Relaxed surfaces of LiInSe2 (Pna21)

Miller indices refer to the conventional cell with roughly a = 7.2 Å, b = 8.4 Å, c = 6.8 Å. A slab's termination, or an adsorbate's site, needn't be the most stable one. Unless it was free, the lattice is the bulk crystal's, which may come from another functional.

A (010) slab (8 In, 8 Li and 16 Se atoms), relaxed in r2SCAN+rVV10:
32
Lattice="6.8262 0 0 0 7.2187 0 0 0 29.1711" pbc="T T F"
Se 6.023 6.755 6.956
Se 2.563 4.089 7.135
Li 3.633 6.395 7.447
In 0.168 4.674 7.787
Li 6.751 0.612 9.113
Se 2.511 0.562 9.282
In 3.376 3.016 9.327
Se 5.983 2.989 9.43
Se 6.001 6.621 11.307
In 3.402 6.616 11.416
Se 2.487 4.187 11.468
Li 6.757 4.203 11.528
In 6.811 0.523 13.492
Li 3.367 2.951 13.518
Se 2.578 0.554 13.575
Se 5.906 2.953 13.553
Se 2.578 4.163 15.596
Se 5.906 6.563 15.618
In 6.811 4.132 15.679
Li 3.367 6.561 15.653
Li 6.757 0.593 17.643
Se 2.487 0.577 17.704
In 3.402 3.006 17.755
Se 6.001 3.012 17.865
Se 5.983 6.598 19.741
In 3.376 6.625 19.844
Se 2.511 4.171 19.889
Li 6.751 4.221 20.058
In 0.168 1.065 21.384
Li 3.633 2.786 21.724
Se 2.563 0.479 22.036
Se 6.023 3.145 22.215

A (010) slab (8 In, 8 Li and 16 Se atoms), relaxed in r2SCAN+rVV10:
32
Lattice="6.8262 0 0 0 7.2187 0 0 0 29.1445" pbc="T T F"
Se 2.623 0.31 6.929
Se 6.005 3.044 7.147
Li 3.524 2.555 7.469
In 0.383 0.87 7.718
Li 3.327 6.611 9.145
Se 2.582 4.16 9.231
In 6.801 4.231 9.304
Se 5.879 6.651 9.381
Se 2.503 0.583 11.323
In 3.38 3.029 11.414
Li 6.778 0.628 11.469
Se 5.98 3.034 11.459
Se 2.484 4.199 13.542
Li 6.77 4.234 13.539
In 3.355 6.639 13.477
Se 5.954 6.626 13.511
Se 2.541 0.592 15.634
Li 3.356 2.985 15.605
Se 5.897 3.019 15.602
In 6.768 0.579 15.668
Se 2.567 4.185 17.685
In 6.793 4.19 17.731
Li 3.365 6.591 17.675
Se 5.916 6.635 17.822
Se 2.466 0.568 19.764
In 3.388 2.988 19.84
Se 5.995 3.058 19.913
Li 6.74 0.608 20
In 3.796 6.348 21.427
Li 0.111 4.663 21.676
Se 2.591 4.174 21.997
Se 6.036 6.908 22.215

A (100) slab (8 In, 8 Li and 16 Se atoms), relaxed in r2SCAN+rVV10:
32
Lattice="6.8262 0 0 0 8.4205 0 0 0 26.4266" pbc="T T F"
Se 6.159 7.447 6.887
Se 6.034 3.152 7.142
Li 3.774 7.425 7.38
In 3.669 3.193 7.926
In 6.714 5.441 8.239
Li 6.695 0.956 8.333
Se 2.486 1.003 8.433
Se 2.559 5.4 8.38
Se 5.91 5.191 10.742
Se 5.944 1.04 10.803
Li 3.362 5.275 10.812
In 3.354 0.967 10.912
Li 6.763 3.138 11.952
Se 2.482 3.155 11.991
In 6.735 7.298 11.977
Se 2.516 7.269 12.084
Se 5.929 3.059 14.343
In 3.322 3.088 14.45
Se 5.895 7.365 14.436
Li 3.35 7.348 14.475
In 6.767 5.177 15.514
Li 6.775 1.064 15.614
Se 2.531 5.25 15.623
Se 2.497 0.981 15.685
Se 5.972 1.19 18.046
Se 5.899 5.213 17.993
Li 3.282 5.166 18.093
In 3.301 1.231 18.187
In 0.256 7.403 18.5
Li 0.361 3.215 19.047
Se 2.621 7.362 19.284
Se 2.746 3.237 19.54

A (120) slab (12 In, 12 Li and 24 Se atoms), relaxed in r2SCAN+rVV10:
48
Lattice="6.8262 0 0 0 16.7136 0 0 0 22.9252" pbc="T T F"
Se 2.644 6.092 6.838
Se 2.6 10.372 6.999
Se 2.596 2.009 7.1
Se 2.669 14.54 7.061
Li 0.223 10.34 7.528
Li 0.214 14.498 7.48
In 0.454 6.229 7.857
In 0.304 2.076 8.095
Li 3.265 8.239 8.071
Li 3.317 4.173 8.281
In 3.295 12.342 8.348
Se 5.957 12.448 8.433
In 3.334 16.592 8.411
Se 5.856 8.251 8.477
Se 5.971 16.576 8.474
Se 5.859 4.191 8.63
Se 2.486 8.22 10.628
Se 2.45 4.093 10.743
Se 2.421 16.69 10.836
In 6.728 8.28 10.94
In 6.803 12.413 10.855
Se 2.561 12.479 10.89
Li 6.697 16.552 10.943
Li 6.725 4.182 11.105
Li 3.312 10.283 11.82
Se 5.974 1.985 12.035
In 3.315 6.184 11.985
Li 3.284 14.626 11.982
In 3.39 2.051 12.071
Se 5.834 14.488 12.09
Se 5.863 10.372 12.183
Se 5.899 6.245 12.297
Se 2.446 10.274 14.295
Se 2.443 6.213 14.448
Se 2.544 2.017 14.492
Se 2.558 14.602 14.451
In 6.747 14.587 14.514
In 6.708 2.122 14.578
Li 6.73 10.292 14.644
In 3.717 12.389 14.83
Li 6.678 6.225 14.854
In 3.867 8.236 15.068
Li 3.636 4.125 15.397
Li 3.627 16.68 15.445
Se 6.009 12.456 15.826
Se 6.013 4.092 15.926
Se 6.082 16.638 15.864
Se 6.057 8.372 16.087

A (011) slab (8 In, 8 Li and 16 Se atoms), relaxed in r2SCAN+rVV10 with the first 12 atoms held:
32
Lattice="7.2187 0 0 0 10.8398 0 0 0 24.36" pbc="T T F"
Se 4.206 4.155 10.5
Se 6.622 9.575 10.5
In 6.642 3.566 11.162
In 4.186 8.986 11.162
Se 3.025 0.337 11.887
Se 0.585 5.757 11.887
Li 2.98 5.203 12.473
Li 0.629 10.623 12.473
Se 6.634 1.899 13.153
Se 4.194 7.319 13.153
Li 4.239 1.441 13.816
Li 6.589 6.861 13.816
Se 4.206 1.094 7.609
Li 0.213 4.269 7.627
Se 6.622 6.514 7.609
Li 3.396 9.689 7.627
Li 6.312 0.482 8.726
Li 4.517 5.901 8.726
Se 0.646 2.428 9.162
Se 2.964 7.848 9.162
In 3.159 1.865 9.771
In 0.45 7.285 9.771
Se 2.978 3.535 14.339
Se 0.632 8.955 14.339
In 0.529 3.132 15.21
In 3.081 8.552 15.21
In 4.214 5.181 15.826
In 6.614 10.601 15.826
Se 6.727 5.386 15.925
Se 4.101 10.806 15.925
Se 0.648 1.467 17.149
Se 2.961 6.887 17.149

A (110) slab (16 In, 16 Li and 32 Se atoms), relaxed in r2SCAN+rVV10:
64
Lattice="6.8262 0 0 0 22.1824 0 0 0 25.7199" pbc="T T F"
Se 2.495 19.388 6.852
Se 5.948 16.653 7.36
Li 0.108 18.941 7.369
Li 3.572 17.289 7.644
Se 2.659 1.102 8.22
Se 2.582 12.293 8.49
Li 0.208 0.841 8.559
In 3.265 20.744 8.772
Li 0.073 12.148 8.869
Se 5.913 20.842 8.905
Se 6.015 9.714 9.031
Se 2.61 5.061 9.632
In 3.655 10.401 9.68
In 6.672 16.206 9.682
Se 2.494 16.28 9.799
In 3.328 2.57 10.146
Se 5.979 2.583 10.174
In 3.359 13.991 10.417
In 0.293 4.797 10.544
Se 5.935 13.759 10.472
In 6.748 19.982 11.185
Se 2.51 20.113 11.199
In 0.045 9.04 11.368
Li 3.453 6.481 11.508
Se 2.645 8.911 11.497
Se 5.879 17.627 11.746
Li 3.331 17.75 11.704
Se 5.964 6.614 11.888
Li 6.741 1.682 12.445
Se 2.488 1.848 12.519
Se 2.472 12.964 12.645
Li 6.76 13.01 12.718
Li 3.347 21.573 13.002
Se 5.885 21.619 13.075
Se 5.901 10.552 13.201
Li 3.328 10.718 13.275
Se 2.551 5.786 13.832
Li 6.744 16.832 14.016
Se 2.466 16.956 13.974
Se 6.058 3.489 14.223
Li 0.04 5.919 14.212
In 3.458 3.361 14.352
Se 5.923 14.47 14.521
In 3.334 14.6 14.535
In 3.707 7.604 15.176
Se 2.522 20.824 15.248
In 6.772 20.592 15.303
Se 2.566 9.818 15.546
In 6.741 9.83 15.574
Se 5.907 18.303 15.921
In 0.242 1.999 16.04
In 3.259 18.377 16.038
Se 6.023 7.34 16.088
Se 2.602 2.686 16.689
Se 2.5 13.741 16.815
Li 3.486 0.252 16.851
In 6.678 13.839 16.948
Se 5.995 0.108 17.23
Li 3.621 11.56 17.161
Se 6.072 11.298 17.5
Li 0.159 17.294 18.076
Li 3.521 15.642 18.351
Se 2.535 17.93 18.36
Se 5.908 15.195 18.868
